Relaxed structures: Fm-3m TaC(100) on R-3 MgPdF6(21-3-2)

6 cells of TaC(100) on 1 of MgPdF6(21-3-2), with [03-1] along [2-201]; the film is strained by +2.6% and −2.6% in the plane and +0.2% along its normal. The learned potential PET-MAD placed the film on the substrate, for up to three pairs of terminations. DFT then relaxed up to 6 Å on each side of the interface, with the rest of the substrate held and the rest of the film rigid, and the same atoms of each slab alone.

The interface (36 C, 72 F, 12 Mg, 12 Pd and 36 Ta atoms), relaxed in r2SCAN+rVV10:
168
Lattice="7.1966 0 0 2.6454 8.2706 0 0 0 46.08" pbc="T T F"
F 7.378 1.141 6.621
F 7.102 3.781 6.717
F 2.265 2.685 7.382
Pd 7.606 2.462 7.915
F 3.604 0.329 8.174
Mg 3.844 2.186 8.339
F 6.572 5.988 8.332
F 5.742 2.277 8.428
F 8.674 7.591 8.845
F 1.011 1.056 9.169
F 7.861 3.783 9.338
Pd 6.885 7.379 9.526
Mg 3.215 7.534 9.72
F 2.983 5.578 9.87
F 3.218 2.883 9.961
F 5.091 7.214 10.18
F 5.356 4.418 10.425
F 4.504 0.627 10.768
F 7.536 6.176 10.85
Mg 7.207 4.249 11.132
Pd 3.6 4.303 11.186
F 6.837 2.338 11.477
F 2.567 7.918 11.481
F 1.838 4.128 11.908
F 2.071 1.231 11.982
F 4.243 2.993 12.419
F 3.957 5.709 12.417
Mg 3.925 1.037 12.665
Pd 7.508 1.049 12.726
F 6.546 4.705 12.979
F 6.219 7.405 13.039
F 5.746 0.843 13.42
F 8.647 6.293 13.556
F 3.623 8.002 13.936
F 7.847 2.432 13.997
Mg 3.281 6.087 14.262
Pd 6.879 6.087 14.262
F 3.265 1.472 14.527
F 2.938 4.172 14.587
F 5.111 5.881 14.968
F 5.366 3.061 15.104
F 7.54 4.77 15.485
F 7.212 7.47 15.545
Pd 3.598 2.855 15.81
Mg 7.197 2.855 15.81
F 6.854 0.94 16.135
F 2.63 6.51 16.075
F 1.83 2.649 16.516
F 4.731 8.099 16.652
F 4.259 1.537 17.033
F 3.931 4.237 17.093
Pd 2.963 7.893 17.358
Mg 6.561 7.893 17.358
F 6.546 3.278 17.623
F 6.219 5.978 17.684
F 8.392 7.687 18.065
F 8.647 4.866 18.2
F 0.651 1.004 18.641
F 3.623 6.575 18.581
Mg 3.281 4.66 18.906
Pd 6.879 4.66 18.906
F 3.265 0.045 19.172
F 2.938 2.745 19.232
F 5.111 4.454 19.613
F 5.367 1.633 19.748
F 7.54 3.342 20.129
F 7.216 6.011 20.222
Pd 3.598 1.421 20.432
Mg 7.167 1.432 20.541
F 2.586 5.035 20.722
F 9.59 7.749 20.759
F 1.85 1.203 21.148
F 4.813 6.572 21.261
F 4.302 0.101 21.628
F 3.817 2.79 21.774
Pd 3.051 6.42 21.973
Mg 6.611 6.423 22.09
F 6.943 1.71 22.464
F 6.316 4.555 22.616
F 8.497 6.266 22.721
F 3.642 5.079 23.223
Mg 2.761 3.407 23.345
F 3.623 7.595 23.358
F 2.219 1.595 23.819
F 6.266 7.241 23.838
Mg 0.394 0.94 24.099
Pd 4.097 0.857 24.13
F 4.481 2.921 24.318
Pd 6.402 3.703 24.346
F 8.393 3.983 24.369
F 5.885 0.37 24.627
F 0.767 0.358 26.126
F 6.475 2.844 26.164
F 4.83 5.624 26.169
F 7.617 6.908 26.196
F 3.305 1.71 26.273
Ta 4.802 5.695 28.047
Ta 7.667 7.054 28.048
Ta 0.655 0.198 28.088
C 5.667 0.866 28.17
Ta 3.516 1.555 28.151
C 1.314 2.272 28.226
Ta 6.343 2.946 28.203
C 4.157 3.631 28.22
C 7.011 4.99 28.209
C 2.649 6.378 28.157
C 5.486 7.757 28.193
Ta 1.984 4.312 28.35
C 0.66 0.178 30.363
Ta 5.676 0.84 30.433
C 3.498 1.555 30.399
Ta 1.302 2.219 30.437
C 6.342 2.934 30.394
Ta 4.192 3.615 30.445
C 1.981 4.316 30.411
Ta 6.964 5.041 30.437
C 4.82 5.697 30.38
Ta 2.674 6.407 30.436
C 7.661 7.072 30.383
Ta 5.476 7.764 30.42
Ta 0.653 0.182 32.613
Ta 3.51 1.547 32.62
Ta 6.327 2.94 32.606
Ta 1.986 4.312 32.599
Ta 4.82 5.699 32.624
Ta 7.661 7.069 32.626
C 5.678 0.868 32.683
C 1.322 2.247 32.683
C 4.157 3.625 32.688
C 7 5.003 32.684
C 2.641 6.381 32.68
C 5.484 7.759 32.682
C 0.659 0.178 34.902
Ta 5.677 0.867 34.902
C 3.498 1.556 34.902
Ta 1.32 2.246 34.902
C 6.338 2.935 34.902
Ta 4.16 3.624 34.902
C 1.981 4.313 34.902
Ta 7 5.003 34.902
C 4.821 5.692 34.902
Ta 2.643 6.381 34.902
C 7.661 7.07 34.902
Ta 5.482 7.76 34.902
Ta 0.658 0.177 37.074
C 5.675 0.866 37.15
Ta 3.498 1.555 37.074
C 1.318 2.245 37.15
Ta 6.337 2.934 37.074
C 4.158 3.623 37.15
Ta 1.98 4.312 37.074
C 6.998 5.002 37.15
Ta 4.82 5.691 37.074
C 2.641 6.38 37.15
Ta 7.66 7.069 37.074
C 5.481 7.759 37.15
Ta 5.68 0.869 39.207
Ta 1.323 2.248 39.207
Ta 4.162 3.626 39.207
Ta 7.002 5.005 39.207
Ta 2.645 6.383 39.207
Ta 5.485 7.761 39.207
C 0.661 0.179 39.434
C 3.501 1.557 39.434
C 6.34 2.936 39.434
C 1.984 4.314 39.434
C 4.823 5.692 39.434
C 7.663 7.071 39.434

The strained slab of Fm-3m TaC(100) alone (36 C and 36 Ta atoms), relaxed in r2SCAN+rVV10:
72
Lattice="7.1966 0 0 2.6454 8.2706 0 0 0 25.6" pbc="T T F"
C 5.68 0.825 7.147
C 1.323 2.203 7.147
C 4.163 3.582 7.147
C 7.003 4.96 7.147
C 2.646 6.339 7.147
C 5.486 7.717 7.147
Ta 0.662 0.136 7.339
Ta 3.502 1.514 7.339
Ta 6.341 2.893 7.339
Ta 1.984 4.271 7.339
Ta 4.824 5.65 7.339
Ta 7.664 7.028 7.339
C 0.662 0.136 9.418
C 3.502 1.514 9.418
C 6.341 2.893 9.418
C 1.984 4.271 9.418
C 4.824 5.65 9.418
C 7.664 7.028 9.418
Ta 5.68 0.825 9.466
Ta 1.323 2.203 9.466
Ta 4.163 3.582 9.466
Ta 7.003 4.96 9.466
Ta 2.646 6.339 9.466
Ta 5.486 7.717 9.466
Ta 0.662 0.136 11.636
Ta 3.501 1.514 11.636
Ta 6.341 2.893 11.636
Ta 1.984 4.271 11.636
Ta 4.824 5.65 11.636
Ta 7.664 7.028 11.636
C 5.68 0.825 11.692
C 1.323 2.203 11.692
C 4.163 3.582 11.692
C 7.003 4.96 11.692
C 2.646 6.339 11.692
C 5.486 7.717 11.692
C 0.662 0.136 13.911
Ta 5.68 0.825 13.911
C 3.502 1.514 13.911
Ta 1.323 2.203 13.911
C 6.341 2.893 13.911
Ta 4.163 3.582 13.911
C 1.984 4.271 13.911
Ta 7.003 4.96 13.911
C 4.824 5.65 13.911
Ta 2.646 6.339 13.911
C 7.664 7.028 13.911
Ta 5.486 7.717 13.911
Ta 0.661 0.135 16.083
Ta 3.501 1.513 16.083
Ta 6.341 2.891 16.083
Ta 1.984 4.27 16.083
Ta 4.824 5.648 16.083
Ta 7.663 7.027 16.083
C 5.678 0.824 16.159
C 1.321 2.203 16.159
C 4.161 3.581 16.159
C 7.001 4.959 16.159
C 2.644 6.338 16.159
C 5.484 7.716 16.159
Ta 5.683 0.827 18.216
Ta 1.326 2.205 18.216
Ta 4.166 3.584 18.216
Ta 7.005 4.962 18.216
Ta 2.648 6.341 18.216
Ta 5.488 7.719 18.216
C 0.664 0.137 18.443
C 3.504 1.515 18.443
C 6.344 2.893 18.443
C 1.987 4.272 18.443
C 4.827 5.65 18.443
C 7.666 7.029 18.443
